Relaxed point defects in Rb2Cu2TiS4 (P42/mcm)

Each is one defect in a periodic cell, named by the atoms that it adds and removes. Nearby atoms may have rearranged, and its site needn't be the most stable one. Unless it was free, the lattice is the bulk crystal's, which may come from another functional.

One interstitial Ti atom (Cu16Rb16S32Ti9, charge +3, atomic moments summing to 0.9 μB), relaxed in r2SCAN:
73
Lattice="11.1812 0 0 0 11.1812 0 0 0 13.2929" pbc="T T T"
S 9.837 1.337 2.042
S 6.934 4.249 2.04
S 4.25 6.932 2.042
S 1.339 9.836 2.04
S 4.211 1.377 2.056
S 1.38 4.207 2.057
S 9.879 6.89 2.081
S 6.894 9.876 2.082
Cu 8.383 0.02 3.32
Ti 2.796 2.791 3.325
Cu 5.7 2.793 3.324
Cu 11.074 2.792 3.325
Ti 5.609 5.606 3.256
Cu 8.389 5.565 3.318
Cu 2.797 5.695 3.327
Cu 0.024 8.381 3.317
Cu 5.568 8.386 3.32
Cu 2.794 11.07 3.325
Ti 11.163 11.161 3.256
Ti 11.166 5.603 3.387
Ti 5.606 11.164 3.387
S 6.934 1.338 4.604
S 1.38 1.374 4.587
S 4.214 4.208 4.587
S 9.836 4.247 4.602
S 1.341 6.933 4.602
S 6.903 6.899 4.551
S 4.251 9.835 4.604
S 9.87 9.866 4.551
Rb 9.691 1.459 6.747
Rb 7.078 4.129 6.747
Rb 4.129 7.079 6.748
Rb 9.704 7.065 6.723
Rb 1.459 9.691 6.747
Rb 7.064 9.705 6.723
Rb 4.157 1.432 6.834
Rb 1.435 4.154 6.837
S 1.334 1.334 8.698
S 6.933 1.327 8.721
S 4.253 4.254 8.697
S 9.835 4.263 8.719
S 1.326 6.934 8.72
S 6.936 6.937 8.688
S 4.262 9.836 8.721
S 9.833 9.834 8.688
Ti 5.597 5.598 9.946
Ti 11.171 11.171 9.946
Cu 5.595 2.795 9.965
Cu 11.17 2.794 9.964
Cu 2.794 5.596 9.964
Cu 8.385 5.615 9.965
Ti 11.171 5.598 9.987
Cu 5.614 8.385 9.966
Cu 11.154 8.384 9.964
Cu 2.793 11.171 9.965
Ti 5.597 11.172 9.989
Cu 8.384 11.154 9.965
S 4.254 1.333 11.237
S 9.837 1.323 11.214
S 1.332 4.254 11.236
S 6.932 4.264 11.213
S 4.263 6.932 11.214
S 9.835 6.934 11.247
S 1.323 9.837 11.214
S 6.933 9.836 11.248
Rb 1.433 1.433 13.099
Rb 4.156 4.155 13.099
Rb 7.076 1.461 13.187
Rb 9.694 4.128 13.187
Rb 1.459 7.075 13.187
Rb 7.064 7.064 13.212
Rb 4.127 9.693 13.187
Rb 9.705 9.705 13.213

One interstitial Ti atom (Cu16Rb16S32Ti9, charge +1, atomic moments summing to 2.3 μB), relaxed in r2SCAN:
73
Lattice="11.1812 0 0 0 11.1812 0 0 0 13.2929" pbc="T T T"
S 9.826 1.349 2.02
S 4.226 1.362 2.038
S 1.364 4.224 2.039
S 6.945 4.238 2.021
S 4.239 6.943 2.022
S 1.35 9.825 2.02
S 9.87 6.899 2.072
S 6.902 9.867 2.072
Cu 8.383 0.026 3.321
Ti 2.795 2.793 3.325
Cu 5.688 2.795 3.324
Cu 11.083 2.79 3.324
Ti 5.594 5.593 3.262
Cu 8.388 5.562 3.322
Cu 2.798 5.686 3.328
Cu 0.027 8.382 3.321
Cu 5.563 8.386 3.322
Cu 2.793 11.082 3.325
Ti 11.177 11.176 3.261
Ti -0.001 5.589 3.38
Ti 5.591 11.178 3.378
S 1.361 1.359 4.605
S 6.945 1.35 4.622
S 4.229 4.227 4.605
S 9.827 4.237 4.621
S 1.352 6.943 4.622
S 6.906 6.904 4.567
S 4.239 9.825 4.622
S 9.865 9.864 4.566
Rb 9.711 7.058 6.649
Rb 7.059 9.71 6.65
Rb 9.701 1.454 6.679
Rb 7.068 4.134 6.678
Rb 4.134 7.069 6.679
Rb 1.454 9.701 6.678
Rb 4.155 1.434 6.764
Rb 1.434 4.155 6.763
S 1.334 1.333 8.698
S 6.933 1.326 8.713
S 4.255 4.254 8.697
S 9.836 4.262 8.712
S 1.326 6.933 8.713
S 6.932 6.932 8.688
S 4.262 9.836 8.713
S 9.837 9.837 8.686
Cu 5.598 2.794 9.964
Cu 11.169 2.793 9.963
Cu 2.794 5.597 9.963
Ti 5.596 5.596 9.952
Cu 8.385 5.611 9.965
Ti 11.173 5.596 9.98
Cu 5.611 8.385 9.965
Cu 11.157 8.384 9.964
Cu 2.794 11.168 9.963
Ti 5.596 11.173 9.98
Cu 8.384 11.157 9.964
Ti 11.173 11.173 9.952
S 4.255 1.332 11.234
S 9.837 1.323 11.219
S 1.332 4.254 11.233
S 6.931 4.264 11.219
S 4.264 6.931 11.219
S 9.839 6.93 11.247
S 1.323 9.837 11.219
S 6.93 9.839 11.247
Rb 1.43 1.429 13.173
Rb 4.158 4.158 13.174
Rb 7.066 1.454 13.258
Rb 9.704 4.133 13.257
Rb 1.454 7.065 13.257
Rb 7.058 7.057 13.288
Rb 4.134 9.702 13.258
Rb 9.712 9.712 13.288

S in place of one Rb atom (Cu16Rb15S33Ti8, charge +1), relaxed in r2SCAN:
72
Lattice="11.1812 0 0 0 11.1812 0 0 0 13.2929" pbc="T T T"
Rb 9.867 4.043 0.041
Rb 7.042 7.032 0.033
Rb 7.054 1.533 0.057
Rb 3.957 3.989 0.051
Rb 1.487 7.037 0.065
Rb 4.194 9.804 0.096
Rb 9.705 9.795 0.073
S 4.279 1.357 2.133
S 9.825 1.381 2.118
S 1.341 4.286 2.134
S 6.941 4.277 2.08
S 4.258 6.949 2.081
S 9.855 6.952 2.085
S 1.349 9.854 2.096
S 6.939 9.871 2.108
Ti 0.011 0.045 3.32
Cu 2.796 0.014 3.342
Ti 5.597 5.611 3.333
Cu 8.392 5.614 3.347
Cu 0.016 8.416 3.336
Ti 5.602 0.02 3.379
Cu 8.391 0.048 3.366
Cu 5.62 2.823 3.361
Cu 11.171 2.826 3.365
Ti 0.002 5.622 3.366
Cu 2.799 5.632 3.366
Cu 5.583 8.409 3.36
S 1.346 1.368 4.598
S 6.94 1.362 4.642
S 4.263 4.282 4.608
S 9.839 4.286 4.625
S 6.926 6.949 4.608
S 1.342 6.975 4.618
S 4.245 9.862 4.625
S 9.865 9.881 4.596
Rb 4.122 1.521 6.636
Rb 9.742 1.506 6.636
Rb 1.462 4.158 6.642
Rb 7.061 4.18 6.645
Rb 4.133 7.09 6.65
Rb 9.698 7.08 6.623
Rb 7.089 9.733 6.639
Rb 1.453 9.763 6.646
S 1.299 1.369 8.74
S 6.965 1.381 8.664
S 4.261 4.309 8.703
S 9.828 4.292 8.719
S 1.295 6.961 8.689
S 6.921 6.991 8.728
S 4.262 9.935 8.741
S 9.866 9.937 8.679
Cu 8.414 0.055 9.922
Cu 5.651 2.857 9.909
Cu 10.949 8.335 9.857
Ti 5.662 0.062 9.962
Cu 11.129 2.827 9.984
Cu 2.789 5.639 9.962
Ti 5.59 5.638 9.988
Cu 8.379 5.626 9.971
Ti 11.176 5.607 9.992
Cu 5.57 8.441 9.99
Ti 0.022 0.06 10.071
Cu 2.842 0.127 10.061
S 1.571 9.421 10.804
S 4.365 1.432 11.195
S 9.753 1.411 11.184
S 1.345 4.276 11.201
S 6.93 4.297 11.234
S 4.249 6.962 11.25
S 6.962 9.897 11.226
S 9.829 6.938 11.268
S 1.459 11.086 12.051

S in place of one Rb atom (Cu16Rb15S33Ti8, charge -1), relaxed in r2SCAN:
72
Lattice="11.1812 0 0 0 11.1812 0 0 0 13.2929" pbc="T T T"
S 11.013 1.059 0.975
S 4.282 6.923 2.034
S 6.948 9.856 2.019
S 4.295 1.335 2.091
S 6.962 4.265 2.054
S 9.878 6.948 2.06
S 1.492 9.69 2.141
S 1.35 4.299 2.17
S 9.585 1.689 2.378
Ti 0.089 0.043 3.122
Cu 5.632 2.802 3.329
Ti 5.616 5.597 3.306
Cu 8.408 5.625 3.326
Cu 5.623 8.386 3.288
Cu 2.855 11.127 3.336
Cu 8.362 11.142 3.349
Ti 5.624 11.18 3.321
Cu 2.831 5.642 3.363
Ti 0.019 5.659 3.378
Cu 0.044 8.415 3.364
Cu 0.049 2.929 3.551
S 1.375 1.313 4.53
S 9.912 9.924 4.527
S 6.951 1.334 4.616
S 4.295 4.268 4.597
S 6.941 6.943 4.582
S 1.374 6.967 4.648
S 4.322 9.828 4.605
S 9.855 4.383 4.715
Rb 4.138 1.461 6.619
Rb 9.764 1.452 6.599
Rb 1.514 4.133 6.643
Rb 7.074 4.141 6.643
Rb 4.163 7.06 6.639
Rb 9.734 7.121 6.638
Rb 1.482 9.747 6.588
Rb 7.103 9.708 6.617
S 1.367 1.323 8.638
S 6.927 1.324 8.612
S 9.872 4.263 8.633
S 1.367 6.94 8.647
S 9.879 9.827 8.634
S 4.289 4.265 8.675
S 6.95 6.916 8.689
S 4.27 9.823 8.653
Ti 0.011 0.007 9.924
Cu 0.03 2.797 9.884
Cu 5.631 2.789 9.92
Ti 0.031 5.59 9.906
Cu 2.827 5.62 9.93
Cu 8.411 5.557 9.934
Cu 0.042 8.385 9.928
Cu 5.604 8.379 9.94
Cu 2.809 11.165 9.921
Ti 5.605 11.175 9.907
Cu 8.391 11.17 9.858
Ti 5.614 5.585 9.966
S 9.804 1.358 11.07
S 1.368 4.258 11.145
S 4.284 1.335 11.154
S 6.95 4.238 11.218
S 4.281 6.925 11.229
S 9.874 6.9 11.188
S 1.333 9.852 11.195
S 6.939 9.852 11.186
Rb 7.111 1.453 13.24
Rb 9.915 4.07 13.245
Rb 9.726 9.58 13.157
Rb 4.024 9.892 13.247
Rb 3.917 3.91 13.29
Rb 1.509 7.036 13.278
Rb 7.036 7.014 13.278

S in place of one Rb atom (Cu16Rb15S33Ti8, charge -3), loosely relaxed in r2SCAN:
72
Lattice="11.1812 0 0 0 11.1812 0 0 0 13.2929" pbc="T T T"
Rb 7.062 1.445 0.022
Rb 10.039 3.826 0.023
Rb 7.039 7.04 0.013
Rb 1.443 7.064 0.022
Rb 3.822 10.042 0.025
Rb 3.816 3.817 0.068
Rb 9.867 9.868 0.055
S 1.436 1.44 0.294
S 4.423 1.28 2.15
S 6.918 4.24 2.058
S 4.239 6.917 2.059
S 9.814 6.995 2.078
S 6.995 9.813 2.076
Ti 0.72 0.72 2.217
S 9.681 1.355 2.219
S 1.278 4.423 2.15
S 1.353 9.681 2.22
Ti 5.57 5.57 3.317
Cu 8.354 5.627 3.291
Cu 5.628 8.354 3.292
Cu 5.662 2.777 3.41
Cu 11.033 2.947 3.384
Cu 2.777 5.661 3.412
Ti 11.138 5.719 3.4
Cu 2.945 11.033 3.387
Ti 5.718 11.138 3.399
Cu 11.014 8.474 3.504
Cu 8.472 11.015 3.502
S 1.467 1.466 4.354
S 4.258 4.257 4.623
S 6.889 6.889 4.609
S 6.964 1.326 4.705
S 9.782 4.348 4.654
S 1.326 6.964 4.706
S 4.348 9.782 4.655
S 9.702 9.704 4.875
Rb 9.853 1.37 6.399
Rb 1.369 9.854 6.398
Rb 4.098 1.439 6.601
Rb 1.438 4.097 6.6
Rb 7.065 4.109 6.656
Rb 4.109 7.066 6.657
Rb 9.678 7.052 6.688
Rb 7.049 9.679 6.689
S 1.318 1.322 8.637
S 6.927 1.311 8.638
S 1.306 6.929 8.639
S 9.811 4.242 8.669
S 4.266 4.27 8.674
S 6.91 6.911 8.745
S 4.237 9.812 8.671
S 9.822 9.826 8.68
Cu 5.62 2.787 9.909
Cu 11.157 2.777 9.905
Cu 2.784 5.624 9.91
Ti 11.165 5.586 9.919
Cu 11.142 8.357 9.927
Cu 8.356 11.145 9.927
Cu 2.775 11.162 9.906
Ti 5.584 11.167 9.915
Ti 11.163 11.165 9.929
Cu 8.371 5.548 9.995
Ti 5.573 5.575 10.006
Cu 5.546 8.373 9.995
S 4.257 1.343 11.121
S 9.786 1.315 11.138
S 1.342 4.258 11.12
S 1.312 9.789 11.136
S 9.847 6.887 11.245
S 6.885 9.851 11.245
S 6.904 4.224 11.256
S 4.223 6.906 11.257

S in place of one Rb atom (Cu16Rb15S33Ti8, charge -2, atomic moments summing to 0.8 μB), loosely relaxed in r2SCAN:
72
Lattice="11.1812 0 0 0 11.1812 0 0 0 13.2929" pbc="T T T"
Rb 3.814 3.816 0.045
Rb 10.02 3.831 0.004
Rb 9.858 9.859 0.009
Rb 3.831 10.022 0.004
S 1.416 1.42 0.345
S 6.922 4.244 2.061
S 4.243 6.922 2.062
S 9.824 6.99 2.09
S 6.988 9.825 2.089
S 4.394 1.282 2.158
S 9.659 1.361 2.234
S 1.281 4.395 2.16
S 1.362 9.66 2.231
Ti 0.699 0.7 2.255
Ti 5.578 5.578 3.317
Cu 8.359 5.622 3.305
Cu 5.622 8.359 3.305
Cu 5.656 2.781 3.397
Cu 11.034 2.938 3.389
Cu 2.78 5.656 3.4
Ti 11.143 5.697 3.401
Cu 2.937 11.035 3.39
Ti 5.695 11.144 3.4
Cu 11.046 8.493 3.501
Cu 8.487 11.046 3.502
S 1.436 1.435 4.381
S 4.261 4.261 4.613
S 6.903 6.903 4.609
S 6.966 1.324 4.691
S 9.788 4.343 4.66
S 1.322 6.969 4.69
S 4.342 9.788 4.66
S 9.78 9.782 4.775
Rb 9.829 1.423 6.482
Rb 1.421 9.831 6.481
Rb 4.097 1.455 6.618
Rb 1.453 4.098 6.617
Rb 7.051 4.119 6.667
Rb 4.118 7.052 6.668
Rb 9.68 7.058 6.694
Rb 7.056 9.681 6.693
S 1.318 1.32 8.64
S 6.926 1.306 8.633
S 1.304 6.928 8.633
S 9.812 4.244 8.663
S 4.264 4.267 8.677
S 6.91 6.911 8.739
S 4.243 9.814 8.663
S 9.823 9.826 8.656
Cu 5.618 2.784 9.91
Cu 11.154 2.776 9.904
Cu 2.781 5.621 9.911
Ti 11.164 5.585 9.917
Cu 11.14 8.359 9.92
Cu 8.358 11.142 9.92
Cu 2.774 11.156 9.904
Ti 5.584 11.166 9.918
Ti 11.162 11.164 9.926
Cu 8.371 5.549 9.99
Ti 5.572 5.574 10.005
Cu 5.547 8.373 9.991
S 4.253 1.338 11.12
S 9.787 1.31 11.134
S 1.337 4.254 11.12
S 1.309 9.789 11.133
S 9.847 6.888 11.24
S 6.887 9.849 11.24
S 6.905 4.223 11.251
S 4.222 6.907 11.252
Rb 7.035 1.452 13.281
Rb 1.451 7.036 13.282
Rb 7.036 7.037 13.287

S in place of one Cu atom (Cu15Rb16S33Ti8, charge +1), relaxed in r2SCAN:
72
Lattice="11.1812 0 0 0 11.1812 0 0 0 13.2929" pbc="T T T"
Rb 9.71 4.109 0.044
S 9.692 1.168 1.826
S 1.344 4.471 1.95
S 4.269 6.949 2.018
S 6.88 9.833 2.008
S 1.241 9.908 1.989
S 4.207 1.301 2.06
S 6.89 4.272 2.053
S 9.806 7.01 2.072
Cu 2.869 10.938 3.204
Cu 8.361 11.14 3.227
Ti 11.118 0.171 3.26
Cu 5.544 2.783 3.294
Ti 5.548 5.594 3.309
Cu 8.337 5.643 3.301
Cu 2.76 5.674 3.267
Ti 11.161 5.674 3.296
Cu 5.606 8.373 3.282
Cu 11.137 8.507 3.32
Ti 5.6 11.175 3.31
S 0.69 2.334 4.062
S 6.936 1.348 4.534
S 4.187 4.264 4.537
S 9.767 4.423 4.578
S 6.877 6.923 4.598
S 1.312 7.014 4.562
S 4.312 9.786 4.586
S 9.855 9.983 4.583
S 1.73 0.791 4.87
Rb 7.039 4.146 6.647
Rb 4.265 1.515 6.743
Rb 9.69 1.513 6.674
Rb 1.465 4.205 6.692
Rb 4.128 7.04 6.671
Rb 9.7 7.094 6.671
Rb 7.07 9.733 6.661
Rb 1.442 9.534 6.819
S 1.328 1.345 8.653
S 6.938 1.357 8.717
S 4.255 4.259 8.707
S 9.837 4.267 8.694
S 1.33 6.914 8.749
S 6.925 6.931 8.696
S 9.826 9.837 8.705
S 4.26 9.857 8.689
Cu 2.79 0.028 9.929
Ti 11.175 0.01 9.936
Cu 0 2.797 9.937
Ti 5.59 0.009 9.962
Cu 8.382 0.005 9.96
Cu 5.587 2.806 9.985
Cu 2.794 5.572 9.987
Ti 5.591 5.597 9.968
Cu 8.377 5.59 9.963
Ti 11.167 5.578 9.991
Cu 5.585 8.391 9.951
Cu 11.154 8.385 9.995
S 4.236 1.344 11.215
S 9.848 1.346 11.193
S 1.324 4.237 11.235
S 6.923 4.264 11.239
S 4.254 6.932 11.225
S 9.828 6.911 11.246
S 6.916 9.85 11.219
S 1.341 9.867 11.196
Rb 7.009 1.471 13.237
Rb 1.456 7.123 13.22
Rb 7.047 7.055 13.249
Rb 4.116 9.726 13.222
Rb 9.698 9.68 13.199
Rb 1.414 1.509 13.273
Rb 4.114 4.136 13.266

S in place of one Ti atom (Cu16Rb16S33Ti7, charge -2), loosely relaxed in r2SCAN:
72
Lattice="11.1812 0 0 0 11.1812 0 0 0 13.2929" pbc="T T T"
Rb 7.071 1.456 0.022
Rb 4.107 4.107 0.02
Rb 9.747 4.131 0.013
Rb 1.456 7.074 0.022
Rb 7.055 7.055 0.022
Rb 4.129 9.747 0.013
Rb 1.376 1.375 0.247
S 4.287 1.353 2.034
S 1.354 4.286 2.034
S 6.94 4.269 2.04
S 4.27 6.938 2.042
S 9.846 6.909 2.028
S 6.909 9.845 2.026
S 9.749 1.512 2.063
S 1.513 9.747 2.065
S 10.668 10.669 2.784
Cu 5.608 2.802 3.305
Ti 0 5.584 3.307
Cu 2.804 5.605 3.306
Ti 5.6 5.599 3.311
Cu 8.392 5.605 3.333
Cu 5.607 8.391 3.333
Ti 5.585 11.18 3.306
Cu 2.778 0.088 3.381
Cu 0.09 2.778 3.38
Cu 11.168 8.402 3.378
Cu 8.403 11.166 3.375
S 6.916 1.332 4.595
S 4.276 4.273 4.578
S 9.849 4.275 4.592
S 1.335 6.913 4.596
S 6.913 6.912 4.608
S 4.278 9.848 4.593
S 1.523 1.522 4.669
S 9.567 9.565 4.734
Rb 9.878 1.336 6.338
Rb 1.337 9.877 6.337
Rb 4.117 1.459 6.612
Rb 1.46 4.114 6.613
Rb 7.088 4.086 6.629
Rb 4.086 7.086 6.63
Rb 9.736 6.998 6.676
Rb 6.999 9.735 6.676
S 1.337 1.34 8.718
S 6.926 1.345 8.708
S 9.851 4.236 8.716
S 4.258 4.26 8.709
S 1.343 6.93 8.709
S 6.92 6.923 8.712
S 4.232 9.853 8.715
S 9.849 9.852 8.706
Ti 0.004 0.005 9.971
Cu 2.789 0.015 9.985
Ti 5.582 0.009 9.968
Cu 8.389 0.015 9.962
Cu 0.012 2.79 9.985
Cu 5.589 2.796 9.976
Ti 0.008 5.584 9.97
Cu 2.795 5.592 9.978
Ti 5.589 5.59 9.981
Cu 8.389 5.578 9.97
Cu 0.01 8.391 9.962
Cu 5.573 8.391 9.968
S 9.85 1.335 11.246
S 6.923 4.257 11.248
S 4.257 6.924 11.249
S 9.848 6.922 11.229
S 6.92 9.849 11.226
S 1.334 9.852 11.246
S 4.254 1.341 11.25
S 1.341 4.255 11.25
Rb 9.709 9.71 13.245

S in place of one Ti atom (Cu16Rb16S33Ti7, charge -4), loosely relaxed in r2SCAN:
72
Lattice="11.1812 0 0 0 11.1812 0 0 0 13.2929" pbc="T T T"
Rb 6.927 1.495 0.001
Rb 4.038 9.75 0.043
Rb 4.083 4.049 0.078
Rb 7.053 7.019 0.068
Rb 1.515 7.058 0.091
Rb 1.121 1.339 0.604
S 9.375 0.625 1.658
S 4.255 1.3 2.036
S 9.842 6.886 2.022
S 1.489 9.663 1.953
S 6.742 9.68 1.972
S 6.887 4.271 2.066
S 1.44 4.377 2.083
S 4.276 6.888 2.059
S 9.634 2.421 2.604
Cu 5.548 2.758 3.346
Cu 0.018 8.519 3.288
Cu 8.446 10.477 3.25
Cu 2.693 11.105 3.333
Ti 5.565 11.116 3.309
Cu 2.837 5.647 3.389
Ti 5.594 5.577 3.363
Cu 8.409 5.617 3.365
Ti 0.05 5.676 3.354
Cu 5.527 8.339 3.369
Cu 0.425 2.899 3.583
S 6.831 1.287 4.61
S 6.914 6.903 4.649
S 1.401 6.978 4.63
S 4.257 9.805 4.637
S 1.64 1.453 4.745
S 4.274 4.256 4.651
S 9.94 4.493 4.795
S 9.728 9.531 4.763
Rb 9.852 1.3 6.018
Rb 1.341 9.856 6.343
Rb 4.177 1.418 6.617
Rb 7.127 4.047 6.578
Rb 1.518 4.101 6.632
Rb 4.119 7.078 6.613
Rb 7.089 9.718 6.584
Rb 9.765 7.074 6.706
S 1.361 1.332 8.693
S 6.981 1.309 8.715
S 4.293 4.244 8.707
S 9.893 4.203 8.716
S 1.395 6.888 8.714
S 6.948 6.904 8.712
S 4.305 9.809 8.698
S 9.863 9.841 8.709
Cu 8.419 5.538 9.936
Cu 0.046 8.365 9.924
Cu 2.826 11.159 9.917
Cu 0.039 2.76 10.001
Cu 5.63 2.77 9.951
Ti 0.044 5.553 9.966
Cu 2.83 5.55 10.007
Ti 5.617 5.574 9.98
Cu 5.626 8.365 10
Ti 0.034 11.173 9.955
Ti 5.622 11.16 9.967
Cu 8.422 11.155 10.005
S 4.259 1.325 11.192
S 6.951 4.238 11.239
S 9.866 6.894 11.189
S 1.383 9.822 11.188
S 9.894 1.305 11.256
S 1.365 4.234 11.268
S 4.287 6.896 11.262
S 6.94 9.833 11.263
Rb 9.748 4.144 13.266
Rb 9.926 9.47 13.261

S in place of one Ti atom (Cu16Rb16S33Ti7, charge -1, atomic moments summing to 0.8 μB), loosely relaxed in r2SCAN:
72
Lattice="11.1812 0 0 0 11.1812 0 0 0 13.2929" pbc="T T T"
Rb 7.076 1.457 0.02
Rb 4.112 4.112 0.012
Rb 7.04 7.041 0.016
Rb 1.456 7.076 0.021
Rb 1.41 1.41 0.145
S 4.269 1.353 2.044
S 1.353 4.268 2.043
S 6.936 4.261 2.041
S 4.261 6.935 2.042
S 9.854 6.917 2.032
S 6.918 9.854 2.031
S 9.835 1.498 2.128
S 1.499 9.834 2.131
S 10.648 10.646 2.627
Ti 5.582 0.003 3.3
Cu 5.597 2.803 3.311
Ti 0.003 5.581 3.3
Cu 2.804 5.594 3.311
Ti 5.598 5.597 3.309
Cu 8.393 5.599 3.316
Cu 5.602 8.392 3.316
Cu 2.725 0.121 3.442
Cu 0.122 2.724 3.441
Cu 11.16 8.373 3.396
Cu 8.374 11.161 3.393
S 6.908 1.334 4.594
S 4.275 4.273 4.582
S 9.851 4.27 4.581
S 1.335 6.905 4.594
S 6.924 6.922 4.585
S 4.272 9.849 4.581
S 1.49 1.489 4.716
S 9.687 9.687 4.726
Rb 9.832 1.385 6.467
Rb 1.386 9.832 6.466
Rb 4.131 1.472 6.644
Rb 1.471 4.13 6.645
Rb 7.075 4.106 6.634
Rb 4.107 7.075 6.635
Rb 9.726 7.024 6.66
Rb 7.025 9.725 6.66
S 1.339 1.341 8.734
S 6.925 1.345 8.697
S 9.854 4.23 8.7
S 4.255 4.256 8.709
S 1.344 6.927 8.697
S 6.918 6.92 8.701
S 9.847 9.848 8.716
S 4.227 9.856 8.699
Cu 8.385 5.567 9.948
Cu 5.563 8.386 9.947
Ti 0.002 0.002 9.977
Cu 2.789 0.006 9.991
Ti 5.578 0.009 9.953
Cu 8.382 0.018 9.955
Cu 0.003 2.79 9.992
Cu 5.592 2.795 9.974
Ti 0.008 5.579 9.954
Cu 2.795 5.594 9.974
Ti 5.588 5.589 9.974
Cu 0.017 8.383 9.955
S 4.259 1.337 11.248
S 1.336 4.26 11.248
S 6.924 4.256 11.243
S 4.256 6.924 11.244
S 9.844 6.908 11.212
S 6.906 9.844 11.21
S 9.845 1.33 11.255
S 1.33 9.846 11.255
Rb 9.64 9.642 13.131
Rb 9.741 4.143 13.291
Rb 4.142 9.742 13.291

S in place of one Ti atom (Cu16Rb16S33Ti7, charge -3, atomic moments summing to 0.8 μB), loosely relaxed in r2SCAN:
72
Lattice="11.1812 0 0 0 11.1812 0 0 0 13.2929" pbc="T T T"
Rb 7.021 1.436 0.022
Rb 4.105 4.044 0.048
Rb 7.042 7.017 0.044
Rb 4.039 9.74 0.036
Rb 1.508 7.073 0.073
Rb 1.181 1.397 0.453
S 9.539 0.553 1.781
S 4.266 1.308 2.021
S 4.287 6.867 2.05
S 9.84 6.897 2.038
S 1.384 9.729 1.986
S 6.768 9.676 1.993
S 6.932 4.26 2.061
S 1.431 4.382 2.081
S 9.694 2.418 2.528
Cu 5.625 2.731 3.308
Cu 11.177 8.534 3.33
Cu 2.607 11.12 3.296
Ti 5.538 11.09 3.279
Ti 5.606 5.55 3.35
Cu 2.845 5.639 3.384
Cu 8.423 5.601 3.372
Ti 0.056 5.696 3.352
Cu 5.531 8.317 3.367
Cu 8.329 10.671 3.382
Cu 0.437 2.918 3.585
S 6.924 1.191 4.532
S 4.297 4.212 4.62
S 6.911 6.878 4.64
S 1.409 6.993 4.616
S 4.226 9.793 4.605
S 1.621 1.456 4.7
S 9.97 4.487 4.78
S 9.687 9.535 4.767
Rb 9.863 1.311 6.112
Rb 1.321 9.843 6.366
Rb 4.202 1.393 6.62
Rb 7.134 4.032 6.6
Rb 4.119 7.068 6.633
Rb 7.067 9.686 6.627
Rb 1.527 4.111 6.672
Rb 9.764 7.064 6.727
S 1.354 1.329 8.693
S 6.962 1.307 8.715
S 4.288 4.231 8.717
S 9.886 4.207 8.716
S 1.39 6.901 8.712
S 6.938 6.892 8.711
S 4.279 9.813 8.714
S 9.862 9.849 8.715
Cu 8.41 5.542 9.947
Cu 0.044 8.377 9.933
Cu 2.814 11.176 9.944
Ti 0.023 0 9.962
Cu 0.038 2.769 9.992
Cu 5.623 2.764 9.975
Ti 0.04 5.561 9.961
Cu 2.825 5.559 10
Ti 5.61 5.568 9.985
Cu 5.617 8.363 9.991
Ti 5.61 11.158 9.976
Cu 8.409 11.16 9.998
S 4.266 1.317 11.229
S 6.944 4.236 11.248
S 9.865 6.905 11.184
S 1.365 9.837 11.209
S 9.877 1.318 11.253
S 1.36 4.241 11.265
S 4.281 6.898 11.26
S 6.933 9.828 11.262
Rb 9.741 4.205 13.196
Rb 9.85 9.461 13.217

S in place of one Ti atom (Cu16Rb16S33Ti7, charge +1, atomic moments summing to 0.8 μB), loosely relaxed in r2SCAN:
72
Lattice="11.1812 0 0 0 11.1812 0 0 0 13.2929" pbc="T T T"
S 6.943 4.252 2.046
S 4.254 6.942 2.047
S 4.185 1.351 2.065
S 1.352 4.183 2.063
S 9.907 6.911 2.062
S 6.914 9.907 2.063
S 10 1.34 2.283
S 1.341 9.999 2.282
S 10.502 10.5 2.546
Ti 5.512 0.019 3.329
Cu 8.207 0.149 3.337
Cu 5.548 2.819 3.292
Ti 0.02 5.51 3.327
Cu 2.821 5.545 3.289
Ti 5.607 5.604 3.308
Cu 8.409 5.586 3.322
Cu 0.151 8.204 3.332
Cu 5.592 8.408 3.322
Cu 2.674 0.208 3.496
Cu 0.211 2.671 3.496
S 10.024 10.022 4.47
S 6.83 1.378 4.621
S 9.85 4.212 4.583
S 4.278 4.277 4.588
S 1.38 6.829 4.618
S 6.95 6.947 4.565
S 4.214 9.846 4.582
S 1.442 1.439 4.834
Rb 9.75 1.5 6.641
Rb 1.499 9.75 6.641
Rb 4.155 1.497 6.729
Rb 7.049 4.142 6.661
Rb 1.497 4.154 6.729
Rb 4.142 7.049 6.662
Rb 9.726 7.016 6.659
Rb 7.015 9.726 6.66
S 6.924 1.349 8.691
S 9.85 4.231 8.693
S 4.256 4.258 8.718
S 1.346 6.927 8.69
S 6.922 6.924 8.692
S 4.227 9.852 8.694
S 9.849 9.852 8.653
S 1.342 1.346 8.755
Ti 5.575 0.009 9.938
Cu 8.377 0.006 9.922
Ti 0.008 5.577 9.938
Cu 8.38 5.563 9.935
Cu 0.004 8.379 9.922
Cu 5.56 8.381 9.935
Cu 5.597 2.8 9.973
Cu 11.169 2.79 9.998
Cu 2.798 5.6 9.972
Ti 5.593 5.594 9.973
Cu 2.787 11.174 9.998
Ti 11.176 11.178 9.961
S 4.261 1.334 11.241
S 9.828 1.313 11.243
S 1.332 4.262 11.239
S 6.929 4.257 11.238
S 4.256 6.931 11.239
S 9.839 6.899 11.191
S 1.312 9.83 11.242
S 6.897 9.84 11.19
Rb 9.594 9.597 12.993
Rb 1.462 1.463 13.26
Rb 7.034 1.472 13.265
Rb 4.136 4.136 13.278
Rb 9.726 4.135 13.251
Rb 1.472 7.035 13.262
Rb 7.031 7.03 13.291
Rb 4.135 9.726 13.252
